Relaxed structures from a DFT study of these cases:
- an O vacancy with added F near the interface of amorphous Al2O3 on amorphous InGaZn4O7
- an O vacancy near the interface of amorphous Al2O3 on amorphous InGaZn4O7

They can include metastable forms and reference structures, such as a clean host or a free molecule. Learned potentials proposed many of the starting structures, and made any amorphous part.

A periodic cell (Al52FGa11In11O155Zn44, charge -1), relaxed in r2SCAN:
274
Lattice="11 0 0 0 11 0 0 0 25.5228" pbc="T T T"
Al 3.591 1.326 0.028
Zn 3.534 4.377 0.052
Zn 0.527 1.309 0.206
O 5.487 3.892 0.165
O 8.533 7.724 0.156
Al 10.633 4.56 0.321
Zn 2.192 6.966 0.388
Zn 5.03 8.603 0.353
Ga 6.599 0.452 0.503
Zn 10.471 7.885 0.479
O 6.969 9.687 0.569
In 7.463 5.755 0.653
O 3.154 8.83 0.779
Zn 8.603 2.2 1.408
O 2.923 5.577 1.423
O 5.902 7.175 1.381
O 3.945 1.815 1.685
O 10.407 1.486 1.833
O 7.718 3.845 1.988
O 6.844 1.293 2.115
O 10.805 4.426 2.107
O 0.831 7.579 2.11
In 7.707 8.392 2.107
In 5.662 3.119 2.302
Zn 4.406 6.46 2.378
O 8.417 6.463 2.489
Zn 1.303 5.665 2.585
Zn 2.357 8.866 2.641
Zn 10.719 10.831 2.834
O 9.532 9.284 2.948
O 1.669 10.643 3.026
Ga 3.055 0.902 3.061
Zn 0.331 2.718 3.159
O 4.759 4.775 3.289
In 8.953 4.693 3.496
O 3.751 7.85 3.625
O 2.16 2.41 3.742
Zn 10.568 7.725 3.657
O 6.953 9.527 3.657
Zn 6.354 0.517 3.826
O 4.429 10.895 3.75
O 5.411 2.399 4.441
O 1.911 5.452 4.432
Zn 5.205 8.945 4.425
Ga 8.651 9.935 4.625
O 10.214 3.303 4.69
In 3.342 3.816 4.733
Zn 5.647 5.718 4.747
O 10.283 0.091 4.812
O 9.906 6.192 4.799
O 7.446 4.891 4.979
O 0.929 8.377 4.951
Zn 2.583 7.262 5.127
Zn 1.079 10.363 5.304
O 7.69 0.377 5.364
O 6.325 7.345 5.445
Ga 8.117 6.751 5.545
Zn 4.441 0.694 5.597
In 0.319 4.841 5.738
O 8.938 8.474 5.724
Zn 9.477 1.575 5.911
O 2.587 0.42 6.044
O 4.647 4.653 6.091
In 6.488 3.283 6.165
O 5.029 9.779 6.198
O 1.866 3.615 6.608
O 3.338 7.724 6.835
In 10.794 8.122 6.793
Zn 6.645 10.79 6.917
Zn 1.582 1.678 7.008
O 5.51 1.479 7.085
O 8.258 2.53 7.114
F 8.373 6.024 7.206
Zn 5.455 8.123 7.201
O 0.646 6.171 7.348
Zn 3.063 9.698 7.262
O 0.983 9.75 7.342
O 10.76 1.57 7.552
Zn 4.697 5.135 7.977
O 6.237 4.014 8.228
Zn 2.369 6.845 8.229
O 6.728 9.609 8.417
Zn 9.756 2.991 8.524
Ga 1.97 3.904 8.482
O 9.79 7.79 8.511
Zn 4.273 1.278 8.565
O 5.639 6.765 8.552
Zn 0.133 10.932 8.617
Zn 7.026 2.317 8.732
O 2.618 2.205 8.885
Zn 7.276 5.611 8.91
O 3.913 10.39 8.891
Zn 10.255 5.936 8.963
O 3.131 5.166 9.134
O 0.397 4.002 9.374
O 8.838 4.587 9.396
In 8.317 8.799 9.454
O 9.636 10.392 9.747
O 2.417 7.815 9.843
O 5.738 1.394 9.956
O 8.572 2.113 10.048
Zn 5.711 10.308 10.06
O 1.235 0.073 10.249
Zn 5.58 7.34 10.398
O 7.588 7.108 10.469
In 2.892 9.719 10.625
O 10.783 6.567 10.745
Ga 8.658 0.512 10.913
In 2.14 1.823 10.981
Ga 8.396 3.7 11.081
Zn 3.568 5.117 11.216
Ga 1.352 7.279 11.21
O 4.807 8.916 11.238
O 7.351 10.266 11.227
Zn 0.337 4.607 11.326
Ga 5.438 2.475 11.398
O 6.585 3.93 11.356
Zn 10.89 10.086 11.408
O 3.756 3.216 11.575
Zn 9.065 6.876 11.75
O 3.492 0.401 11.805
O 5.007 6.198 11.944
O 9.498 4.812 12.005
O 1.288 8.903 12.061
O 0.737 2.823 12.172
O 1.935 5.773 12.171
O 9.871 0.475 12.27
O 9.456 8.647 12.595
Zn 6.525 5.338 12.773
O 8.402 2.516 12.854
Zn 4.749 7.894 12.96
Zn 7.798 9.569 13.008
O 5.647 1.61 13.131
Ga 10.204 2.101 13.167
Al 4.117 0.56 13.411
O 8.008 6.282 13.657
Zn 0.051 8.584 13.659
Zn 9.66 5.328 13.877
O 3.064 7.56 13.918
Zn 4.332 3.28 14.024
Al 2.093 6.074 14.041
Ga 7.112 2.41 14.121
Zn 1.615 2.719 14.119
O 6.348 8.355 14.093
O 3.221 1.679 14.331
O 6.199 4.078 14.33
O 2.752 4.417 14.301
O 0.28 6.672 14.259
O 4.237 10.014 14.324
O 0.258 1.307 14.424
O 10.442 3.721 14.439
O 7.239 10.641 14.586
O 1.247 9.642 14.832
Al 2.874 8.959 14.949
Al 7.551 7.352 14.996
Al 5.799 9.782 15.233
Al 0.388 0.03 15.535
O 7.787 1.891 15.783
O 9.014 7.866 15.862
O 9.735 10.45 15.946
Al 8.143 0.188 15.967
Al 5.907 4.773 16.049
O 4.366 5.689 16.029
O 1.888 6.035 16.044
Al 10.755 3.766 16.136
Al 0.249 6.708 16.08
O 4.607 3.248 16.161
Al 3 4.403 16.174
O 6.828 6.375 16.249
O 1.487 3.269 16.284
O 5.335 0.167 16.541
O 10.125 5.435 16.605
O 3.194 8.46 16.6
O 6.336 8.895 16.686
O 7.401 4.158 16.98
Al 9.747 8.99 16.959
O 0.913 0.525 17.064
Al 4.833 1.78 17.096
O 0.34 8.205 17.066
O 9.846 2.856 17.264
Al 3.476 6.486 17.393
Al 1.608 1.995 17.537
Al 7.95 2.537 17.531
Al 8.534 5.395 17.528
O 7.737 10.994 17.714
Al 6.396 7.459 17.795
Al 1.928 8.673 17.828
O 3.281 1.533 17.936
O 3.079 4.707 17.957
Al 6.071 10.243 17.965
O 6.159 2.326 18.204
O 4.989 6.576 18.442
O 7.754 6.601 18.582
O 2.395 7.2 18.62
O 9.485 9.43 18.666
O 1.081 2.92 18.946
O 2.206 10.041 18.857
O 8.761 1.895 19.104
Al 10.177 3.068 19.11
O 9.15 4.574 19.086
O 5.977 8.824 19.075
Al 8.925 0.132 19.235
O 5.076 0.131 19.319
Al 3.316 0.352 19.262
Al 2.491 4.17 19.504
Al 5.719 3.077 19.717
O 6.422 4.675 20.044
O 3.92 3.07 20.111
O 1.103 5.289 20.06
Al 8.158 5.614 20.144
Al 5.159 5.914 20.067
Al 9.987 8.489 20.059
O 0.712 8.406 20.158
O 10.658 0.252 20.266
Al 1.993 6.954 20.327
Al 1.161 10.142 20.43
O 9.334 6.972 20.464
O 7.739 10.787 20.548
O 3.541 5.551 20.634
Al 5.015 8.624 20.553
O 2.43 0.415 20.805
Al 6.09 0.323 20.861
O 10.492 3.03 20.948
O 3.287 8.312 20.973
O 5.894 2.049 21.147
O 5.826 7.139 21.178
Al 0.529 4.368 21.422
O 9.495 9.171 21.637
O 5.265 9.965 21.646
Al 10.714 1.427 21.671
Al 4.247 2.599 21.846
O 2.141 3.755 22.035
O 8.332 5.534 22.011
O 1.8 6.623 22.136
Al 9.004 7.282 22.183
Al 8.383 10.463 22.222
O 0.92 10.059 22.373
O 9.204 1.113 22.52
Al 3.247 5.312 22.505
Al 2.32 0.305 22.597
Al 2.946 8.046 22.747
O 3.938 1.127 22.78
O 4.676 4.057 22.807
O 1.039 1.607 22.931
O 6.806 0.297 22.973
O 10.743 4.809 22.962
O 7.603 7.923 22.992
Al 5.944 7.199 23.068
O 4.18 6.802 23.153
Al 8.908 4.569 23.333
O 10.408 7.478 23.27
O 7.511 3.354 23.387
Al 10.587 9.289 23.385
Al 5.04 10.532 23.376
Al 7.861 1.636 23.541
O 3.23 9.818 23.479
Al 0.786 6.343 23.663
Al 1.614 3.249 23.771
O 8.934 9.928 23.89
Al 5.998 4.193 23.992
O 2.239 5.07 24.085
O 5.719 8.844 24.076
O 6.506 5.854 24.176
O 1.908 7.843 24.224
Al 7.676 8.858 24.553
O 2.995 2.724 24.757
Al 2.082 9.548 25.006
O 5.014 0.379 25.067
O 0.356 3.135 25.096
O 9.027 4.722 25.106
O 0.262 9.51 25.098
O 7.971 1.423 25.26
O 0.302 6.132 25.43
O 2.142 0.307 25.457

A periodic cell (Al52FGa11In11O155Zn44, charge -1), relaxed in r2SCAN:
274
Lattice="11 0 0 0 11 0 0 0 25.5228" pbc="T T T"
Al 3.606 1.34 0.036
Zn 3.547 4.388 0.06
Zn 0.531 1.31 0.191
O 5.506 3.895 0.175
O 8.55 7.729 0.161
Al 10.663 4.567 0.348
Zn 2.203 6.976 0.419
Zn 5.063 8.612 0.38
Ga 6.622 0.469 0.514
Zn 10.492 7.889 0.473
O 6.989 9.701 0.574
In 7.524 5.768 0.68
O 3.185 8.841 0.798
Zn 8.6 2.251 1.441
O 2.971 5.59 1.445
O 5.967 7.177 1.406
O 3.939 1.854 1.691
O 10.41 1.508 1.806
O 6.841 1.327 2.117
O 7.744 3.914 2.065
O 10.852 4.453 2.127
O 0.873 7.582 2.104
In 7.737 8.402 2.114
In 5.683 3.17 2.297
Zn 4.445 6.497 2.402
O 8.58 6.506 2.511
Zn 1.345 5.664 2.612
Zn 2.378 8.89 2.669
Zn 10.725 10.86 2.8
O 9.549 9.309 2.936
O 1.672 10.672 3.005
Ga 3.043 0.946 3.055
Zn 0.331 2.738 3.137
O 4.851 4.856 3.333
In 8.937 4.77 3.634
Zn 10.535 7.695 3.583
O 3.801 7.888 3.646
O 6.958 9.545 3.632
Zn 6.286 0.588 3.847
O 2.16 2.426 3.796
O 4.384 10.954 3.811
O 5.465 2.493 4.389
O 1.945 5.454 4.468
Zn 5.297 8.909 4.461
O 10.183 3.285 4.628
Ga 8.647 9.994 4.586
In 3.41 3.824 4.722
O 10.287 0.137 4.775
Zn 5.757 5.724 4.829
O 0.962 8.387 4.873
O 9.951 6.308 4.965
Zn 2.619 7.277 5.121
O 7.686 0.449 5.27
O 7.562 4.966 5.272
Zn 1.003 10.328 5.264
O 6.386 7.356 5.564
Zn 4.293 0.488 5.694
In 0.349 4.791 5.771
O 8.944 8.629 5.789
Zn 9.435 1.606 5.876
Ga 8.164 6.825 5.9
O 4.664 4.668 6.109
O 2.442 0.244 6.197
In 6.447 3.208 6.2
O 5.187 9.795 6.184
In 10.767 7.949 6.626
O 1.895 3.579 6.65
O 3.334 7.784 6.841
Zn 6.715 10.931 6.925
O 5.322 1.483 7.025
Zn 1.525 1.671 7.031
F 9.841 4.355 7.113
O 8.062 2.205 7.2
Zn 5.41 8.205 7.246
O 0.712 6.246 7.398
Zn 2.802 9.614 7.436
O 0.767 9.531 7.466
O 10.702 1.487 7.567
O 8.767 6.911 7.732
Zn 4.733 5.154 7.977
O 6.292 4.057 8.213
Zn 2.416 6.824 8.227
O 6.799 9.694 8.435
Zn 9.631 2.875 8.489
Ga 2.004 3.865 8.516
O 5.644 6.798 8.536
Zn 4.22 1.187 8.573
Zn 0.034 10.88 8.634
O 2.564 2.137 8.909
Zn 6.974 2.365 8.864
Zn 7.345 5.639 8.867
Zn 10.275 5.666 8.853
O 3.86 10.299 8.93
O 3.175 5.132 9.132
In 8.358 8.519 9.128
O 0.462 4.05 9.459
O 8.771 4.477 9.457
O 9.533 10.137 9.714
O 2.412 7.728 9.877
O 5.654 1.401 9.959
O 8.562 2.039 10.112
Zn 5.716 10.245 10.074
O 10.457 7.104 10.208
O 1.168 10.978 10.251
O 7.542 7.119 10.435
Zn 5.538 7.303 10.398
In 2.853 9.623 10.697
Ga 8.568 0.368 10.837
In 2.126 1.72 10.977
Ga 1.085 7.254 11.024
Ga 8.426 3.684 11.145
Zn 3.472 5.126 11.202
O 4.777 8.864 11.259
Ga 5.39 2.474 11.415
O 6.593 3.886 11.396
Zn 0.404 4.421 11.383
Zn 10.796 9.981 11.394
O 7.172 10.38 11.379
O 3.695 3.204 11.568
Zn 9.021 6.926 11.697
O 3.454 0.331 11.838
O 9.613 4.952 11.899
O 4.944 6.153 11.94
O 1.188 8.799 12.031
O 1.713 5.786 12.063
O 9.783 0.401 12.212
O 0.711 2.671 12.178
O 9.397 8.617 12.649
Zn 6.467 5.316 12.778
O 8.455 2.639 12.911
Zn 4.729 7.851 12.975
Zn 7.744 9.558 13.022
Ga 10.179 1.972 13.133
O 5.617 1.621 13.153
Al 4.095 0.543 13.435
O 7.981 6.226 13.642
Zn 0.015 8.578 13.677
Zn 9.654 5.298 13.829
O 3.012 7.536 13.888
Zn 4.287 3.274 14.031
Al 2.002 6.078 14.009
Ga 7.097 2.426 14.12
Zn 1.553 2.707 14.146
O 6.322 8.32 14.114
O 2.711 4.438 14.244
O 3.172 1.673 14.318
O 6.167 4.073 14.339
O 0.227 6.678 14.256
O 4.215 9.992 14.343
O 0.186 1.263 14.444
O 10.534 3.748 14.412
O 7.211 10.623 14.611
O 1.231 9.627 14.829
Al 2.851 8.925 14.946
Al 7.55 7.313 14.983
Al 5.778 9.76 15.253
Al 0.364 10.997 15.559
O 7.782 1.885 15.773
O 9.009 7.835 15.863
Al 8.122 0.178 15.978
O 4.341 5.693 16.018
O 1.837 6.018 16.02
O 9.711 10.425 15.967
Al 10.75 3.776 16.127
Al 5.882 4.771 16.056
Al 0.203 6.707 16.076
O 4.574 3.247 16.155
Al 2.96 4.428 16.151
O 1.484 3.258 16.276
O 6.813 6.368 16.254
O 5.313 0.163 16.556
O 10.099 5.426 16.61
O 3.171 8.429 16.597
O 6.327 8.894 16.707
O 7.383 4.151 16.98
Al 9.719 8.966 16.975
O 0.908 0.519 17.07
Al 4.818 1.783 17.1
O 0.322 8.197 17.075
O 9.839 2.858 17.252
Al 3.478 6.488 17.403
Al 1.603 1.991 17.537
Al 7.945 2.531 17.527
Al 8.518 5.385 17.534
O 7.722 0.002 17.726
Al 6.395 7.457 17.805
Al 1.914 8.661 17.838
O 3.273 1.532 17.948
O 3.059 4.716 17.944
Al 6.059 10.244 17.98
O 6.148 2.328 18.203
O 4.993 6.562 18.444
O 7.755 6.601 18.587
O 2.397 7.197 18.631
O 9.468 9.425 18.677
O 1.075 2.927 18.937
O 2.208 10.036 18.859
O 8.763 1.896 19.101
Al 10.176 3.071 19.108
O 9.145 4.572 19.09
O 5.971 8.821 19.088
Al 8.921 0.133 19.242
O 5.074 0.131 19.335
Al 3.315 0.348 19.268
Al 2.49 4.175 19.497
Al 5.721 3.082 19.72
O 3.922 3.084 20.112
O 6.429 4.677 20.053
O 1.111 5.29 20.073
Al 5.168 5.918 20.078
Al 9.988 8.493 20.069
Al 8.164 5.616 20.156
O 0.715 8.407 20.16
O 10.66 0.251 20.27
Al 2.004 6.955 20.341
Al 1.165 10.141 20.438
O 9.335 6.976 20.471
O 3.547 5.562 20.64
Al 5.023 8.628 20.573
O 7.741 10.795 20.561
O 2.432 0.417 20.81
Al 6.092 0.33 20.875
O 10.502 3.029 20.949
O 3.295 8.32 20.986
O 5.894 2.057 21.151
O 5.838 7.141 21.189
Al 0.542 4.362 21.431
O 9.504 9.176 21.646
Al 10.723 1.428 21.676
O 5.279 9.969 21.665
Al 4.247 2.612 21.853
O 2.159 3.755 22.044
O 8.348 5.536 22.025
O 1.814 6.631 22.148
Al 9.016 7.284 22.195
Al 8.391 10.47 22.233
O 0.93 10.061 22.377
O 9.215 1.118 22.53
Al 3.263 5.319 22.515
Al 2.33 0.308 22.605
O 3.947 1.133 22.781
O 4.694 4.068 22.814
Al 2.96 8.052 22.762
O 1.047 1.611 22.939
O 6.819 0.306 22.992
O 10.759 4.81 22.97
O 7.616 7.931 23
Al 5.96 7.202 23.085
O 4.196 6.807 23.162
Al 8.927 4.572 23.349
O 10.423 7.483 23.278
O 7.528 3.362 23.397
Al 10.601 9.296 23.393
Al 5.052 10.54 23.394
O 3.243 9.824 23.49
Al 7.878 1.644 23.559
Al 0.805 6.347 23.676
Al 1.63 3.257 23.781
O 8.949 9.934 23.901
Al 6.017 4.204 24.004
O 2.256 5.077 24.093
O 5.733 8.847 24.093
O 6.529 5.862 24.197
O 1.93 7.846 24.244
Al 7.688 8.867 24.561
O 3.02 2.736 24.753
Al 2.105 9.553 25.023
O 5.029 0.392 25.082
O 0.382 3.148 25.107
O 9.053 4.713 25.127
O 0.281 9.519 25.104
O 7.994 1.449 25.28
O 0.318 6.138 25.435
O 2.159 0.318 25.458

A periodic cell (Al52FGa11In11O155Zn44, charge -1), relaxed in r2SCAN:
274
Lattice="11 0 0 0 11 0 0 0 25.5228" pbc="T T T"
Al 3.61 1.328 0.039
Zn 3.55 4.393 0.026
O 5.485 3.845 0.116
Zn 0.55 1.325 0.198
O 8.528 7.724 0.153
Al 10.682 4.56 0.34
Zn 2.192 6.999 0.407
Zn 5.089 8.622 0.377
Ga 6.631 0.434 0.548
Zn 10.454 7.871 0.507
In 7.581 5.795 0.608
O 6.966 9.66 0.613
O 3.207 8.852 0.775
Zn 8.601 2.272 1.39
O 2.966 5.601 1.396
O 5.984 7.127 1.351
O 3.931 1.81 1.706
O 10.415 1.527 1.814
O 7.75 3.97 1.979
O 6.849 1.386 2.102
O 10.89 4.407 2.125
O 0.919 7.586 2.087
In 5.677 3.176 2.216
In 7.665 8.311 2.244
Zn 4.443 6.504 2.36
O 8.889 6.532 2.41
Zn 1.371 5.665 2.586
Zn 2.402 8.894 2.635
Zn 10.728 10.832 2.73
O 9.552 9.304 2.897
O 1.677 10.658 3.022
Ga 3.063 0.926 3.1
Zn 0.354 2.706 3.172
O 4.762 4.79 3.204
In 9.002 4.754 3.532
Zn 10.527 7.679 3.517
O 7 9.833 3.522
O 3.799 7.893 3.619
O 2.168 2.4 3.841
Zn 6.288 0.699 3.885
O 4.399 10.949 3.876
O 6.718 7.304 4.197
Zn 5.404 8.888 4.342
O 5.477 2.534 4.377
O 1.957 5.469 4.446
Ga 8.648 10.084 4.524
Zn 5.813 5.673 4.611
O 10.292 0.189 4.721
O 10.245 3.349 4.705
In 3.441 3.835 4.676
O 0.9 8.35 4.894
O 9.919 6.289 4.996
O 7.572 4.869 5.089
Zn 2.622 7.321 5.107
Zn 0.977 10.301 5.211
O 7.735 0.514 5.379
Ga 8.089 6.925 5.437
In 0.396 4.827 5.745
O 8.85 8.652 5.677
Zn 4.336 0.278 5.788
Zn 9.45 1.624 5.889
O 4.686 4.824 5.999
In 6.47 3.264 6.146
O 5.362 9.597 6.142
O 2.445 0.186 6.185
O 1.905 3.574 6.629
In 10.672 7.936 6.632
F 6.902 6.77 6.837
O 3.226 7.83 6.874
Zn 6.769 10.818 6.919
O 5.415 1.409 7.018
Zn 1.562 1.66 6.954
O 8.209 2.515 7.162
O 0.685 6.131 7.39
O 0.623 9.591 7.432
O 10.74 1.582 7.55
Zn 2.579 9.603 7.509
Zn 5.2 8.385 7.606
Zn 4.673 5.215 7.903
O 9.206 7.195 7.938
O 6.21 4.086 8.162
Zn 2.384 6.788 8.253
Zn 4.247 1.155 8.546
Zn 9.698 2.985 8.498
Ga 1.973 3.839 8.497
O 6.764 9.73 8.533
Zn 0.009 10.965 8.637
Zn 7.246 5.751 8.736
O 5.364 6.843 8.729
Zn 6.973 2.399 8.762
O 3.877 10.233 8.839
O 2.593 2.127 8.884
Zn 10.279 5.846 8.966
O 3.123 5.107 9.129
In 8.398 8.621 9.17
O 8.749 4.609 9.29
O 0.386 4.023 9.396
O 9.535 10.259 9.753
O 5.682 1.426 9.926
O 2.402 7.765 9.874
O 8.572 2.134 10.047
O 1.214 0.001 10.213
Zn 5.774 10.326 10.194
O 10.544 7.093 10.441
O 7.553 7.158 10.41
Zn 5.576 7.334 10.539
In 2.897 9.655 10.677
Ga 8.615 0.503 10.887
In 2.146 1.75 10.967
Ga 8.406 3.771 11.032
Ga 1.186 7.302 11.145
Zn 3.52 5.137 11.184
O 6.592 3.946 11.344
Zn 0.421 4.469 11.347
O 4.812 8.941 11.32
Ga 5.417 2.503 11.386
Zn 10.839 10.032 11.398
O 3.724 3.222 11.546
O 7.221 10.53 11.464
Zn 9.004 6.994 11.73
O 3.505 0.371 11.798
O 9.603 4.929 11.843
O 4.938 6.173 12.027
O 1.772 5.777 12.087
O 1.262 8.891 12.075
O 9.894 0.514 12.183
O 0.766 2.74 12.179
O 9.424 8.707 12.661
Zn 6.484 5.318 12.792
O 8.438 2.637 12.864
Zn 4.737 7.889 13.035
O 5.631 1.658 13.132
Zn 7.779 9.624 13.058
Ga 10.199 2.081 13.151
Al 4.131 0.552 13.409
O 8.013 6.277 13.597
Zn 0.037 8.621 13.688
Zn 9.676 5.327 13.776
O 3.008 7.558 13.9
Zn 4.319 3.275 14.033
Al 2.029 6.078 14.025
Ga 7.124 2.432 14.11
Zn 1.603 2.7 14.136
O 6.357 8.358 14.116
O 2.737 4.432 14.249
O 0.236 6.695 14.224
O 3.207 1.662 14.313
O 6.198 4.086 14.341
O 4.233 10.003 14.333
O 10.498 3.764 14.392
O 0.199 1.311 14.452
O 7.207 10.672 14.624
O 1.242 9.665 14.847
Al 7.577 7.335 14.971
Al 2.856 8.954 14.952
Al 5.79 9.786 15.265
Al 0.365 0.036 15.56
O 7.799 1.911 15.775
O 9.047 7.84 15.845
Al 8.133 0.206 15.989
O 4.347 5.704 16.009
O 1.831 6.022 15.994
O 9.715 10.44 15.956
O 4.588 3.256 16.15
Al 10.754 3.78 16.108
Al 2.971 4.433 16.145
Al 5.896 4.788 16.052
Al 0.196 6.724 16.052
O 6.82 6.388 16.224
O 1.487 3.265 16.261
O 5.317 0.167 16.561
O 10.11 5.432 16.59
O 3.187 8.44 16.596
O 6.359 8.911 16.706
O 7.39 4.172 16.986
Al 9.736 8.981 16.967
O 0.892 0.541 17.082
Al 4.827 1.792 17.099
O 0.336 8.206 17.064
O 9.845 2.876 17.246
Al 3.495 6.496 17.399
Al 1.61 2.006 17.533
Al 7.952 2.551 17.53
Al 8.545 5.386 17.534
O 7.731 0.019 17.729
Al 6.41 7.466 17.793
Al 1.923 8.666 17.834
O 3.278 1.536 17.937
O 3.064 4.727 17.931
Al 6.072 10.256 17.988
O 6.158 2.338 18.198
O 5.012 6.561 18.429
O 7.771 6.608 18.567
O 2.408 7.2 18.622
O 9.475 9.432 18.668
O 1.086 2.941 18.932
O 2.214 10.042 18.85
O 8.773 1.907 19.097
Al 10.189 3.076 19.103
O 9.163 4.581 19.087
O 5.972 8.823 19.08
Al 8.93 0.143 19.243
O 5.083 0.14 19.337
Al 3.322 0.353 19.263
Al 2.504 4.186 19.489
Al 5.729 3.086 19.718
O 6.442 4.683 20.042
O 3.929 3.087 20.09
O 1.119 5.294 20.063
Al 8.172 5.621 20.148
Al 5.179 5.922 20.068
O 0.718 8.41 20.147
Al 9.991 8.501 20.065
O 10.664 0.251 20.262
Al 2.008 6.96 20.332
Al 1.17 10.143 20.433
O 9.329 6.987 20.463
O 3.557 5.564 20.622
Al 5.027 8.632 20.567
O 7.747 10.796 20.555
O 2.435 0.418 20.804
Al 6.1 0.337 20.889
O 10.511 3.024 20.942
O 3.297 8.322 20.974
O 5.893 2.064 21.148
O 5.846 7.144 21.178
Al 0.56 4.354 21.416
O 9.51 9.178 21.644
Al 10.727 1.423 21.673
O 5.277 9.97 21.659
Al 4.232 2.615 21.838
O 2.18 3.742 22.022
O 8.364 5.528 22.012
O 1.823 6.629 22.136
Al 9.02 7.282 22.191
Al 8.393 10.461 22.23
O 0.929 10.062 22.377
O 9.221 1.109 22.527
Al 3.272 5.322 22.5
Al 2.334 0.308 22.601
O 3.95 1.135 22.774
O 4.697 4.071 22.788
Al 2.967 8.053 22.752
O 1.052 1.612 22.927
O 6.818 0.306 22.968
O 10.78 4.8 22.952
O 7.621 7.928 22.997
O 4.203 6.808 23.148
Al 5.967 7.201 23.075
Al 8.951 4.548 23.319
O 10.429 7.476 23.267
O 7.543 3.347 23.382
Al 10.6 9.289 23.404
Al 5.055 10.539 23.392
O 3.246 9.825 23.48
Al 7.881 1.629 23.557
Al 0.81 6.345 23.667
Al 1.637 3.25 23.767
O 8.943 9.929 23.903
Al 6.025 4.188 23.971
O 2.259 5.068 24.069
O 5.74 8.85 24.079
O 6.535 5.846 24.167
O 1.932 7.848 24.226
Al 7.681 8.864 24.575
O 3.012 2.722 24.756
Al 2.104 9.551 25.01
O 5.042 0.388 25.083
O 0.388 3.144 25.091
O 9.082 4.691 25.093
O 0.279 9.498 25.114
O 7.995 1.409 25.273
O 2.155 0.311 25.449
O 0.321 6.136 25.429
